Relaxed structures from a DFT study of these cases:
- H2 adsorbed on a full inhibitor layer of pivalic acid (bound by tBuCOOH + OH* → C5H9O2* + H2O; 3.6 per nm²) on amorphous Al2O3 with 7.2 OH per nm²
- the reaction C5H9O2* + H2 → tBuCOOH + H* at a full inhibitor layer of pivalic acid (bound by tBuCOOH + OH* → C5H9O2* + H2O; 3.6 per nm²) on amorphous Al2O3 with 7.2 OH per nm²

They can include metastable forms and reference structures, such as a clean host or a free molecule. Learned potentials proposed many of the starting structures, and made any amorphous part.

A slab (Al36C20H46O65), relaxed in r2SCAN+rVV10 with the first 52 atoms held:
167
Lattice="10.3634 0 0 -0.0736 10.699 0 0 0 30" pbc="T T F"
H 0.559 4.656 6
H 9.607 0.713 6.199
H 5.632 10.403 6.731
O 0.467 5.129 6.829
O 9.748 10.666 6.761
H 9.216 6.821 7.071
O 5.081 10.394 7.52
H 5.85 3.325 7.611
H 1.074 0.032 7.696
O 8.667 6.339 7.703
O 9.895 2.857 7.856
O 7.309 9.059 7.923
O 7.394 1.112 8.008
O 5.21 2.731 8.013
O 2.407 3.369 8.13
Al 9.449 4.684 8.081
Al 1.776 5.05 8.104
O 2.843 6.349 8.106
Al 8.641 10.293 8.097
O 1.708 0.529 8.281
Al 1.059 2.227 8.485
Al 5.694 1.061 8.626
O 7.882 4.029 8.639
O 9.609 8.793 8.656
Al 8.473 2.212 8.85
Al 5.698 9.097 8.78
Al 8.071 7.672 8.858
O 3.776 9.044 9.201
Al 3.864 3.176 9.336
O 0.419 4.942 9.326
O 9.387 0.712 9.424
Al 3.141 7.388 9.432
O 4.031 1.361 9.509
O 6.329 7.542 9.528
Al 2.936 10.63 9.5
O 5.972 10.427 9.972
Al 6.879 4.149 10.114
O 0.801 2.328 10.245
O 5.134 4.168 10.174
Al 10.305 8.272 10.16
O 1.593 7.613 10.329
O 9.011 7.104 10.36
O 7.605 2.534 10.503
O 2.728 4.054 10.619
Al 0.226 0.58 10.739
O 4.096 6.629 10.674
Al 0.954 4.024 10.781
O 1.936 10.629 10.955
O 7.274 5.504 11.122
Al 5.875 6.843 11.183
O 9.971 9.604 11.252
Al 4.009 4.947 11.604
Al 5.89 10.123 11.646
Al 8.877 5.955 11.715
O 10.07 4.601 11.95
Al 8.047 1.804 12.114
Al 1.997 7.294 12.08
O 9.769 1.297 12.242
O 6.398 8.432 12.181
O 4.399 10.508 12.543
O 6.902 0.53 12.588
O 2.48 5.66 12.55
O 5.238 5.966 12.61
O 0.282 7.468 12.669
Al 2.542 10.403 12.668
O 4.482 3.581 12.798
Al 10.104 9.172 12.897
O 2.741 8.545 13.077
O 2.329 1.435 13.224
O 7.604 3.129 13.166
O 8.648 6.02 13.545
O 0.883 10.243 13.557
Al 3.522 2.504 13.793
Al 6.001 3.308 13.765
Al 9.732 4.431 13.794
Al 7.097 8.45 13.845
Al 0.436 1.232 13.857
O 8.855 8.675 14.034
Al 5.409 0.15 14.081
O 0.218 2.957 14.308
Al 2.301 5.377 14.275
Al 5.151 6.131 14.307
Al 10.045 7.093 14.448
O 5.088 1.854 14.475
O 0.613 5.569 14.549
H 1.591 3.343 14.739
O 2.579 3.693 14.773
O 6.523 7.111 14.806
O 6.708 9.907 14.796
O 9.123 1.024 14.872
O 5.993 4.674 14.9
O 3.515 6.549 14.852
Al 2.866 8.33 14.957
O 4.078 9.755 15.016
Al 7.559 5.584 15.201
O 1.033 8.115 15.211
O 8.715 4.238 15.303
Al 8.26 10.355 15.603
O 1.391 1.074 15.711
Al 9.221 2.608 15.693
H 0.572 8.75 15.818
O 9.051 6.79 16.022
H 4.45 9.684 15.958
H 3.647 0.815 16.533
O 9.504 9.478 16.478
C 1.171 1.67 16.783
O 3.029 8.15 16.832
O 0.131 2.397 16.996
H 3.847 2.511 17
O 7.869 2.457 16.986
O 7.519 5.794 17.143
O 7.537 0.271 17.173
C 8.639 6.36 17.166
H 1.017 6.417 17.301
C 3.57 1.516 17.358
O 4.928 9.182 17.371
H 9.533 9.726 17.403
H 0.342 4.788 17.534
H 3.223 5.74 17.647
H 4.991 5.688 17.565
C 4.073 8.308 17.577
C 7.525 1.44 17.653
H 1.882 10.038 17.837
C 2.157 1.51 17.931
C 0.483 5.767 17.995
H 4.28 1.211 18.124
C 4.139 5.905 18.213
H 0.069 8.344 18.345
C 9.502 6.383 18.407
H 2.223 3.589 18.537
C 1.859 0.144 18.567
H 6.766 3.738 18.789
C 4.21 7.339 18.756
H 6.371 7.437 18.778
H 1.09 5.634 18.891
H 0.853 0.121 18.996
C 2.015 2.612 18.975
H 5.333 2.745 19.011
H 4.171 5.198 19.047
C 9.724 7.796 18.96
H 8.788 8.355 19.037
C 7.193 1.624 19.126
H 8.68 4.512 19.102
H 5.599 0.131 19.159
H 2.101 7.589 19.222
C 6.36 2.892 19.34
H 1.016 2.637 19.41
H 9.15 2.58 19.37
H 2.498 10.662 19.375
C 8.846 5.518 19.478
C 5.538 7.546 19.472
C 6.502 0.395 19.706
H 9.145 0.848 19.711
C 3.059 7.601 19.733
H 7.085 10.225 19.661
C 8.568 1.772 19.807
H 2.738 2.441 19.777
H 7.885 5.924 19.795
H 5.592 8.536 19.922
H 10.148 7.705 19.963
H 3.179 8.57 20.222
H 9.508 5.463 20.344
H 5.642 6.799 20.264
H 6.343 3.139 20.405
H 3.053 6.831 20.51
H 6.249 0.583 20.753
H 8.422 1.97 20.871

A slab (Al36C20H48O65), relaxed in r2SCAN+rVV10 with the first 52 atoms held:
169
Lattice="10.3634 0 0 -0.0736 10.699 0 0 0 30" pbc="T T F"
H 0.559 4.656 6
H 9.607 0.713 6.199
H 5.632 10.403 6.731
O 0.467 5.129 6.829
O 9.748 10.666 6.761
H 9.216 6.821 7.071
O 5.081 10.394 7.52
H 5.85 3.325 7.611
H 1.074 0.032 7.696
O 8.667 6.339 7.703
O 9.895 2.857 7.856
O 7.309 9.059 7.923
O 7.394 1.112 8.008
O 5.21 2.731 8.013
O 2.407 3.369 8.13
Al 9.449 4.684 8.081
Al 1.776 5.05 8.104
O 2.843 6.349 8.106
Al 8.641 10.293 8.097
O 1.708 0.529 8.281
Al 1.059 2.227 8.485
Al 5.694 1.061 8.626
O 7.882 4.029 8.639
O 9.609 8.793 8.656
Al 8.473 2.212 8.85
Al 5.698 9.097 8.78
Al 8.071 7.672 8.858
O 3.776 9.044 9.201
Al 3.864 3.176 9.336
O 0.419 4.942 9.326
O 9.387 0.712 9.424
Al 3.141 7.388 9.432
O 4.031 1.361 9.509
O 6.329 7.542 9.528
Al 2.936 10.63 9.5
O 5.972 10.427 9.972
Al 6.879 4.149 10.114
O 0.801 2.328 10.245
O 5.134 4.168 10.174
Al 10.305 8.272 10.16
O 1.593 7.613 10.329
O 9.011 7.104 10.36
O 7.605 2.534 10.503
O 2.728 4.054 10.619
Al 0.226 0.58 10.739
O 4.096 6.629 10.674
Al 0.954 4.024 10.781
O 1.936 10.629 10.955
O 7.274 5.504 11.122
Al 5.875 6.843 11.183
O 9.971 9.604 11.252
Al 4.009 4.947 11.604
Al 5.89 10.123 11.646
Al 8.877 5.955 11.715
O 10.07 4.601 11.95
Al 8.047 1.804 12.114
Al 1.997 7.294 12.08
O 9.768 1.296 12.242
O 6.399 8.433 12.182
O 4.399 10.509 12.543
O 6.901 0.531 12.589
O 2.48 5.661 12.55
O 5.239 5.967 12.61
O 0.283 7.469 12.67
Al 2.543 10.403 12.668
O 4.482 3.582 12.798
Al 10.104 9.172 12.897
O 2.742 8.545 13.076
O 2.329 1.435 13.223
O 7.603 3.129 13.165
O 8.648 6.02 13.545
O 0.884 10.244 13.557
Al 3.523 2.504 13.792
Al 6.001 3.308 13.764
Al 9.733 4.432 13.794
Al 7.099 8.45 13.846
Al 0.437 1.232 13.856
O 8.856 8.676 14.036
Al 5.412 0.151 14.079
O 0.218 2.957 14.308
Al 2.302 5.377 14.275
Al 5.151 6.132 14.306
Al 10.046 7.093 14.449
O 5.088 1.855 14.475
O 0.614 5.569 14.55
H 1.593 3.343 14.74
O 2.58 3.693 14.774
O 6.524 7.112 14.806
O 6.71 9.908 14.798
O 9.125 1.025 14.874
O 5.993 4.675 14.899
O 3.516 6.549 14.852
Al 2.867 8.33 14.957
O 4.08 9.756 15.015
Al 7.56 5.584 15.2
O 1.035 8.115 15.211
O 8.716 4.238 15.303
Al 8.263 10.355 15.604
O 1.393 1.073 15.709
Al 9.224 2.609 15.694
H 0.574 8.75 15.819
O 9.053 6.79 16.023
H 4.451 9.686 15.957
H 3.651 0.822 16.528
O 9.508 9.479 16.479
C 1.174 1.669 16.782
O 3.032 8.149 16.831
O 0.135 2.398 16.996
H 3.851 2.513 17.011
O 7.875 2.458 16.992
O 7.519 5.793 17.14
O 7.542 0.272 17.175
C 8.639 6.359 17.165
H 1.018 6.414 17.306
C 3.573 1.515 17.359
O 4.928 9.184 17.372
H 9.538 9.729 17.403
H 0.344 4.785 17.539
H 3.221 5.742 17.649
H 4.989 5.682 17.568
C 4.076 8.308 17.577
C 7.532 1.439 17.657
H 1.883 10.032 17.824
C 2.159 1.504 17.93
C 0.482 5.764 18
H 4.282 1.202 18.123
C 4.137 5.904 18.214
H 0.065 8.342 18.348
C 9.5 6.38 18.407
C 1.861 0.135 18.558
H 2.221 3.58 18.554
H 6.761 3.733 18.796
C 4.215 7.339 18.754
H 6.375 7.437 18.77
H 1.088 5.634 18.898
H 0.855 0.11 18.987
C 2.013 2.599 18.981
H 5.334 2.733 19.022
C 9.721 7.791 18.964
H 8.786 8.35 19.043
C 7.2 1.621 19.131
H 8.673 4.509 19.095
H 4.166 5.199 19.05
H 5.61 0.123 19.164
H 2.107 7.586 19.231
C 6.361 2.885 19.347
H 1.012 2.618 19.411
H 9.153 2.585 19.374
H 2.5 10.647 19.365
C 8.841 5.513 19.475
C 5.545 7.543 19.466
C 6.514 0.389 19.71
H 9.155 0.853 19.715
C 3.068 7.604 19.736
H 7.099 10.221 19.663
C 8.575 1.774 19.811
H 2.733 2.419 19.784
H 7.881 5.92 19.792
H 5.601 8.532 19.919
H 10.146 7.698 19.965
H 3.188 8.578 20.216
H 9.502 5.454 20.342
H 5.651 6.794 20.256
H 6.346 3.132 20.412
H 3.07 6.84 20.518
H 6.262 0.575 20.757
H 8.429 1.972 20.875
H 1.584 4.317 21.363
H 1.545 4.916 21.8

A slab (Al36C20H48O65), relaxed in r2SCAN+rVV10 with the first 52 atoms held:
169
Lattice="10.3634 0 0 -0.0736 10.699 0 0 0 30" pbc="T T F"
H 0.559 4.656 6
H 9.607 0.713 6.199
H 5.632 10.403 6.731
O 0.467 5.129 6.829
O 9.748 10.666 6.761
H 9.216 6.821 7.071
O 5.081 10.394 7.52
H 5.85 3.325 7.611
H 1.074 0.032 7.696
O 8.667 6.339 7.703
O 9.895 2.857 7.856
O 7.309 9.059 7.923
O 7.394 1.112 8.008
O 5.21 2.731 8.013
O 2.407 3.369 8.13
Al 9.449 4.684 8.081
Al 1.776 5.05 8.104
O 2.843 6.349 8.106
Al 8.641 10.293 8.097
O 1.708 0.529 8.281
Al 1.059 2.227 8.485
Al 5.694 1.061 8.626
O 7.882 4.029 8.639
O 9.609 8.793 8.656
Al 8.473 2.212 8.85
Al 5.698 9.097 8.78
Al 8.071 7.672 8.858
O 3.776 9.044 9.201
Al 3.864 3.176 9.336
O 0.419 4.942 9.326
O 9.387 0.712 9.424
Al 3.141 7.388 9.432
O 4.031 1.361 9.509
O 6.329 7.542 9.528
Al 2.936 10.63 9.5
O 5.972 10.427 9.972
Al 6.879 4.149 10.114
O 0.801 2.328 10.245
O 5.134 4.168 10.174
Al 10.305 8.272 10.16
O 1.593 7.613 10.329
O 9.011 7.104 10.36
O 7.605 2.534 10.503
O 2.728 4.054 10.619
Al 0.226 0.58 10.739
O 4.096 6.629 10.674
Al 0.954 4.024 10.781
O 1.936 10.629 10.955
O 7.274 5.504 11.122
Al 5.875 6.843 11.183
O 9.971 9.604 11.252
Al 4.009 4.947 11.604
Al 5.892 10.12 11.647
Al 8.876 5.963 11.717
O 10.075 4.613 11.95
Al 8.045 1.799 12.114
Al 1.991 7.293 12.083
O 9.77 1.301 12.232
O 6.401 8.431 12.185
O 6.908 0.519 12.592
O 2.479 5.661 12.555
O 5.235 5.967 12.61
O 4.401 10.497 12.553
O 0.276 7.467 12.672
Al 2.541 10.397 12.669
O 4.476 3.575 12.79
Al 10.101 9.169 12.898
O 2.74 8.54 13.081
O 2.328 1.433 13.215
O 7.59 3.122 13.159
O 8.652 6.033 13.548
O 0.882 10.244 13.551
Al 0.438 1.235 13.84
Al 3.518 2.503 13.788
Al 5.992 3.299 13.756
Al 9.762 4.45 13.786
Al 7.098 8.454 13.852
O 8.854 8.684 14.048
Al 5.403 0.142 14.092
O 0.232 2.963 14.288
Al 2.308 5.381 14.28
Al 5.151 6.132 14.306
O 5.08 1.849 14.472
Al 10.039 7.101 14.47
O 0.623 5.583 14.564
H 1.593 3.344 14.73
O 9.114 1.038 14.833
O 2.582 3.695 14.772
O 6.528 7.107 14.803
O 6.705 9.908 14.816
O 5.987 4.667 14.884
O 3.519 6.551 14.862
Al 2.855 8.323 14.965
O 4.055 9.758 15.034
Al 7.556 5.564 15.172
O 1.026 8.125 15.208
O 8.735 4.249 15.269
Al 8.274 10.375 15.596
O 1.387 1.084 15.694
Al 9.217 2.617 15.652
H 0.56 8.786 15.792
H 4.359 9.746 16
O 9.07 6.808 16.077
O 9.58 9.554 16.439
H 3.623 0.89 16.482
C 1.156 1.679 16.764
O 7.837 2.508 16.91
O 2.985 8.123 16.852
O 0.101 2.382 16.976
H 3.837 2.564 17.008
O 7.49 5.739 17.077
O 7.587 0.324 17.18
C 8.569 6.372 17.179
C 3.558 1.559 17.332
H 9.689 9.845 17.344
H 6.735 8.532 17.384
H 7.474 8.47 17.436
O 4.713 9.366 17.495
C 7.534 1.508 17.617
H 0.78 5.76 17.565
H 3.712 5.749 17.721
C 3.921 8.427 17.682
H 1.855 10.072 17.833
C 2.148 1.543 17.912
H 5.424 6.164 17.913
H 4.271 1.215 18.078
H 10.06 4.454 18.053
H 0.217 8.152 18.098
C 0.075 5.435 18.334
C 4.457 6.141 18.416
H 2.179 3.631 18.494
C 9.291 6.448 18.501
C 1.86 0.181 18.562
H 6.614 3.788 18.598
C 9.844 7.831 18.831
C 1.998 2.653 18.945
H 1.955 7.041 18.948
C 4.047 7.533 18.921
H 9.04 8.567 18.894
H 0.865 0.165 19.018
H 5.256 2.729 18.955
C 7.196 1.745 19.08
H 5.716 0.154 19.167
C 6.282 2.966 19.23
H 9.02 2.929 19.318
H 0.602 5.338 19.285
H 4.537 5.455 19.264
H 1.006 2.66 19.395
H 6.044 8.238 19.409
H 2.52 10.695 19.351
H 8.002 4.99 19.469
H 9.239 1.203 19.636
C 8.369 5.998 19.631
C 2.703 7.427 19.629
C 6.585 0.506 19.719
C 8.552 2.045 19.749
H 2.737 2.506 19.737
H 7.509 6.66 19.728
H 7.226 10.38 19.742
H -0.036 7.78 19.807
C 5.083 8.082 19.892
H 2.366 8.396 20.005
H 6.285 3.295 20.272
H 4.761 9.04 20.306
H 2.79 6.745 20.479
H 8.927 6.019 20.569
H 6.293 0.733 20.748
H 5.212 7.381 20.721
H 8.391 2.213 20.816

A slab (Al36C20H46O65), relaxed in r2SCAN+rVV10 with the first 52 atoms held:
167
Lattice="10.3634 0 0 -0.0736 10.699 0 0 0 30" pbc="T T F"
H 0.559 4.656 6
H 9.607 0.713 6.199
H 5.632 10.403 6.731
O 0.467 5.129 6.829
O 9.748 10.666 6.761
H 9.216 6.821 7.071
O 5.081 10.394 7.52
H 5.85 3.325 7.611
H 1.074 0.032 7.696
O 8.667 6.339 7.703
O 9.895 2.857 7.856
O 7.309 9.059 7.923
O 7.394 1.112 8.008
O 5.21 2.731 8.013
O 2.407 3.369 8.13
Al 9.449 4.684 8.081
Al 1.776 5.05 8.104
O 2.843 6.349 8.106
Al 8.641 10.293 8.097
O 1.708 0.529 8.281
Al 1.059 2.227 8.485
Al 5.694 1.061 8.626
O 7.882 4.029 8.639
O 9.609 8.793 8.656
Al 8.473 2.212 8.85
Al 5.698 9.097 8.78
Al 8.071 7.672 8.858
O 3.776 9.044 9.201
Al 3.864 3.176 9.336
O 0.419 4.942 9.326
O 9.387 0.712 9.424
Al 3.141 7.388 9.432
O 4.031 1.361 9.509
O 6.329 7.542 9.528
Al 2.936 10.63 9.5
O 5.972 10.427 9.972
Al 6.879 4.149 10.114
O 0.801 2.328 10.245
O 5.134 4.168 10.174
Al 10.305 8.272 10.16
O 1.593 7.613 10.329
O 9.011 7.104 10.36
O 7.605 2.534 10.503
O 2.728 4.054 10.619
Al 0.226 0.58 10.739
O 4.096 6.629 10.674
Al 0.954 4.024 10.781
O 1.936 10.629 10.955
O 7.274 5.504 11.122
Al 5.875 6.843 11.183
O 9.971 9.604 11.252
Al 4.009 4.947 11.604
Al 5.88 10.125 11.647
Al 8.874 5.96 11.712
O 10.074 4.618 11.948
Al 8.046 1.791 12.116
Al 1.999 7.3 12.085
O 9.771 1.294 12.222
O 6.396 8.431 12.173
O 2.48 5.662 12.548
O 6.898 0.523 12.582
O 5.24 5.961 12.605
O 4.393 10.515 12.553
O 0.29 7.491 12.686
Al 2.539 10.4 12.671
O 4.478 3.579 12.816
Al 10.1 9.19 12.9
O 2.752 8.543 13.084
O 2.319 1.434 13.236
O 7.595 3.078 13.217
O 8.661 6.055 13.534
O 0.892 10.243 13.561
Al 0.434 1.234 13.848
Al 3.513 2.499 13.802
Al 5.99 3.291 13.799
Al 9.763 4.472 13.794
Al 7.094 8.454 13.833
Al 5.396 0.141 14.1
O 8.855 8.711 14.061
O 0.172 2.957 14.271
Al 2.313 5.376 14.272
Al 5.156 6.129 14.3
O 5.06 1.845 14.509
Al 10.064 7.114 14.461
O 0.632 5.589 14.553
O 9.121 0.962 14.779
H 1.601 3.34 14.782
O 2.57 3.69 14.784
O 3.525 6.541 14.848
O 6.527 7.112 14.789
O 6.705 9.901 14.788
O 5.994 4.679 14.904
Al 2.881 8.323 14.969
O 4.091 9.743 15.039
Al 7.557 5.603 15.193
O 1.053 8.125 15.232
O 8.725 4.282 15.278
Al 9.079 2.585 15.529
Al 8.305 10.295 15.558
O 1.302 1.117 15.757
H 0.6 8.751 15.857
H 4.559 9.558 15.93
O 9.065 6.803 16.023
O 9.54 9.475 16.507
O 7.562 2.426 16.621
C 0.892 1.602 16.832
O 3.071 8.096 16.841
O 10.199 2.324 16.949
O 7.598 0.267 17.122
O 7.53 5.799 17.133
H 3.421 2.422 17.207
C 8.664 6.335 17.155
O 5.111 8.908 17.217
H 2.925 10.63 17.195
H 1.063 6.462 17.284
C 7.31 1.464 17.401
H 0.421 4.807 17.397
H 9.492 9.733 17.428
C 4.155 8.183 17.535
H 4.98 5.579 17.685
H 3.216 5.713 17.683
C 0.544 5.753 17.93
H 5.335 3.264 17.961
H 2.283 3.503 18.022
H 1.523 9.948 18.002
C 2.353 0.034 18.062
C 1.707 1.408 18.097
C 2.759 2.522 18.069
H 4.846 0.699 18.225
C 4.11 5.851 18.287
C 9.546 6.297 18.382
H -0.001 8.306 18.401
H 6.827 3.914 18.591
C 6.665 1.749 18.745
C 6.073 3.15 18.752
H 1.156 5.573 18.815
C 4.227 7.299 18.779
H 6.388 7.283 18.835
C 5.598 0.694 19.009
H 3.361 2.479 18.977
H 8.852 4.34 18.973
C 9.708 7.687 19.01
H 5.959 10.397 19.027
H 2.867 10.567 18.965
H 4.067 5.173 19.141
H 8.747 8.19 19.141
H 2.121 7.639 19.19
H 0.068 0.803 19.386
C 0.858 1.555 19.353
H 0.396 2.541 19.41
C 8.938 5.337 19.402
C 5.554 7.477 19.507
H 8.57 2.324 19.651
H 5.584 3.334 19.713
H 7.95 5.66 19.729
C 3.07 7.641 19.72
H 8.16 0.611 19.842
C 7.754 1.624 19.818
H 5.657 8.487 19.906
H 5.11 0.899 19.966
H 10.169 7.57 19.993
H 1.492 1.416 20.233
H 3.211 8.627 20.17
H 9.596 5.285 20.272
H 5.606 6.774 20.343
H 3.023 6.907 20.529
H 7.31 1.838 20.794

A slab (Al36C15H38O63), relaxed in r2SCAN+rVV10 with the first 52 atoms held:
152
Lattice="10.3634 0 0 -0.0736 10.699 0 0 0 30" pbc="T T F"
H 0.559 4.656 6
H 9.607 0.713 6.199
H 5.632 10.403 6.731
O 0.467 5.129 6.829
O 9.748 10.666 6.761
H 9.216 6.821 7.071
O 5.081 10.394 7.52
H 5.85 3.325 7.611
H 1.074 0.032 7.696
O 8.667 6.339 7.703
O 9.895 2.857 7.856
O 7.309 9.059 7.923
O 7.394 1.112 8.008
O 5.21 2.731 8.013
O 2.407 3.369 8.13
Al 9.449 4.684 8.081
Al 1.776 5.05 8.104
O 2.843 6.349 8.106
Al 8.641 10.293 8.097
O 1.708 0.529 8.281
Al 1.059 2.227 8.485
Al 5.694 1.061 8.626
O 7.882 4.029 8.639
O 9.609 8.793 8.656
Al 8.473 2.212 8.85
Al 5.698 9.097 8.78
Al 8.071 7.672 8.858
O 3.776 9.044 9.201
Al 3.864 3.176 9.336
O 0.419 4.942 9.326
O 9.387 0.712 9.424
Al 3.141 7.388 9.432
O 4.031 1.361 9.509
O 6.329 7.542 9.528
Al 2.936 10.63 9.5
O 5.972 10.427 9.972
Al 6.879 4.149 10.114
O 0.801 2.328 10.245
O 5.134 4.168 10.174
Al 10.305 8.272 10.16
O 1.593 7.613 10.329
O 9.011 7.104 10.36
O 7.605 2.534 10.503
O 2.728 4.054 10.619
Al 0.226 0.58 10.739
O 4.096 6.629 10.674
Al 0.954 4.024 10.781
O 1.936 10.629 10.955
O 7.274 5.504 11.122
Al 5.875 6.843 11.183
O 9.971 9.604 11.252
Al 4.009 4.947 11.604
Al 8.87 5.956 11.734
Al 5.919 10.113 11.651
O 10.095 4.615 11.956
Al 1.964 7.247 12.043
Al 8.035 1.819 12.123
O 9.763 1.302 12.22
O 6.475 8.435 12.151
O 6.91 0.532 12.611
O 2.502 5.66 12.593
O 5.245 5.991 12.638
O 4.435 10.521 12.567
O 0.292 7.499 12.726
Al 2.566 10.41 12.65
O 4.478 3.584 12.781
O 2.768 8.554 12.849
Al 10.082 9.194 12.904
O 2.325 1.442 13.208
O 7.572 3.122 13.188
O 0.906 10.232 13.55
O 8.723 6.027 13.563
Al 0.443 1.227 13.793
Al 3.528 2.509 13.77
Al 5.98 3.395 13.786
Al 9.797 4.459 13.812
Al 7.037 8.465 13.874
Al 5.448 0.227 14.077
O 8.839 8.788 14.102
H 4.837 8.167 14.174
O 0.23 2.932 14.294
Al 2.363 5.341 14.327
Al 5.194 6.348 14.342
O 5.077 1.902 14.507
Al 10.177 7.102 14.513
O 0.679 5.552 14.583
Al 3.159 8.295 14.578
O 9.184 0.952 14.803
H 1.629 3.302 14.785
O 2.603 3.648 14.806
O 6.656 9.924 14.839
O 5.985 4.758 14.902
O 6.726 7.092 14.885
O 3.502 6.492 15
O 3.647 10.026 15.025
Al 7.599 5.547 15.22
O 1.335 8.099 15.199
O 8.765 4.221 15.296
H 2.972 10.612 15.421
Al 8.377 10.232 15.517
Al 9.203 2.551 15.601
H 0.929 8.851 15.679
O 1.463 1.013 15.796
O 9.251 6.788 16.071
O 9.645 9.459 16.489
O 7.742 2.375 16.745
C 1.038 1.477 16.878
O 0.013 2.24 16.978
O 7.659 0.187 17.119
O 7.661 5.796 17.143
C 8.773 6.379 17.183
H 3.55 2.205 17.325
H 9.695 9.841 17.366
H 3.056 10.361 17.389
C 7.416 1.38 17.45
H 1.124 6.177 17.656
H 0.657 7.871 17.693
H 5.414 3.167 17.935
H 2.434 3.3 18.149
H 1.542 9.763 18.066
H 4.982 0.473 18.217
C 1.8 1.22 18.17
C 2.884 2.305 18.183
C 0.602 6.936 18.243
C 2.325 10.514 18.18
C 9.517 6.537 18.489
H 9.876 4.391 18.595
H 6.874 3.796 18.651
C 6.724 1.639 18.777
C 6.105 3.036 18.766
H 8.727 8.553 18.781
C 5.702 0.533 19.029
H 3.473 2.226 19.096
H 2.826 10.333 19.133
H 6.12 10.262 19.109
C 9.467 5.189 19.221
H 1.118 7.048 19.199
C 8.773 7.602 19.313
H 0.096 0.659 19.395
C 0.909 1.387 19.396
H 0.475 2.384 19.441
H 8.445 4.924 19.488
H 7.751 7.28 19.52
H 8.579 2.319 19.701
H 5.57 3.21 19.702
H 8.253 0.587 19.922
C 7.799 1.578 19.872
H 5.163 0.73 19.958
H 10.062 5.256 20.134
H 1.504 1.225 20.297
H 9.293 7.75 20.262
H 7.33 1.786 20.837
